Relaxed structures: F-43m ZnS(110) on C2/c ZnSiO3(100)

5 cells of ZnS(110) on 2 of ZnSiO3(100), with [001] along [001]; the film is strained by −1.6% and −4.1% in the plane and +2.1% along its normal. The learned potential PET-MAD placed the film on the substrate, for up to three pairs of terminations. DFT then relaxed up to 6 Å on each side of the interface, with the rest of the substrate held and the rest of the film rigid, and the same atoms of each slab alone.

The strained slab of F-43m ZnS(110) alone (50 S and 50 Zn atoms), relaxed in r2SCAN+rVV10:
100
Lattice="5.2836 0 0 0 18.2168 0 0 0 32" pbc="T T F"
S 2.729 0.272 7.11
S 2.729 3.916 7.11
S 2.729 7.559 7.111
S 2.728 11.202 7.111
S 2.729 14.846 7.111
Zn 1.605 2.094 7.714
Zn 1.605 5.737 7.714
Zn 1.605 9.381 7.714
Zn 1.605 13.024 7.714
Zn 1.605 16.668 7.714
Zn 3.854 0.271 9.119
Zn 3.854 3.914 9.119
Zn 3.854 7.557 9.119
Zn 3.854 11.201 9.119
Zn 3.854 14.844 9.119
S 5.251 2.092 9.257
S 5.251 5.736 9.257
S 5.251 9.379 9.257
S 5.251 13.023 9.257
S 5.251 16.666 9.257
S 2.64 0.267 11.132
S 2.64 3.91 11.132
S 2.64 7.554 11.132
S 2.64 11.197 11.132
S 2.64 14.841 11.132
Zn 1.246 2.089 11.187
Zn 1.246 5.732 11.187
Zn 1.246 9.375 11.187
Zn 1.246 13.019 11.187
Zn 1.246 16.662 11.187
Zn 3.872 0.262 13.095
S 5.255 2.084 13.095
Zn 3.872 3.905 13.095
S 5.255 5.727 13.095
Zn 3.872 7.549 13.095
S 5.255 9.37 13.095
Zn 3.872 11.192 13.095
S 5.255 13.014 13.095
Zn 3.872 14.836 13.095
S 5.255 16.657 13.095
S 2.613 0.262 15.033
Zn 1.23 2.084 15.033
S 2.613 3.905 15.033
Zn 1.23 5.727 15.033
S 2.613 7.549 15.033
Zn 1.23 9.37 15.033
S 2.613 11.192 15.033
Zn 1.23 13.014 15.033
S 2.613 14.835 15.033
Zn 1.23 16.657 15.033
Zn 3.872 0.262 16.971
S 5.255 2.084 16.971
Zn 3.872 3.905 16.971
S 5.255 5.727 16.971
Zn 3.872 7.549 16.971
S 5.255 9.37 16.971
Zn 3.872 11.192 16.971
S 5.255 13.014 16.971
Zn 3.872 14.836 16.971
S 5.255 16.657 16.971
S 2.613 0.262 18.909
Zn 1.23 2.084 18.909
S 2.613 3.905 18.909
Zn 1.23 5.727 18.909
S 2.613 7.549 18.909
Zn 1.23 9.37 18.909
S 2.613 11.192 18.909
Zn 1.23 13.014 18.909
S 2.613 14.835 18.909
Zn 1.23 16.657 18.909
Zn 3.886 0.268 20.812
Zn 3.886 3.911 20.812
Zn 3.886 7.555 20.812
Zn 3.886 11.198 20.812
Zn 3.886 14.842 20.812
S 5.276 2.09 20.87
S 5.276 5.733 20.87
S 5.276 9.376 20.87
S 5.276 13.02 20.87
S 5.276 16.663 20.87
S 2.605 0.272 22.741
S 2.605 3.915 22.741
S 2.605 7.558 22.741
S 2.605 11.202 22.741
S 2.605 14.845 22.741
Zn 1.211 2.093 22.878
Zn 1.211 5.736 22.878
Zn 1.211 9.38 22.878
Zn 1.211 13.023 22.878
Zn 1.211 16.666 22.878
Zn 4.25 0.273 24.273
Zn 4.25 3.916 24.273
Zn 4.25 7.56 24.273
Zn 4.25 11.203 24.273
Zn 4.25 14.846 24.273
S 0.079 2.094 24.877
S 0.079 5.737 24.877
S 0.079 9.38 24.877
S 0.079 13.024 24.877
S 0.079 16.667 24.877
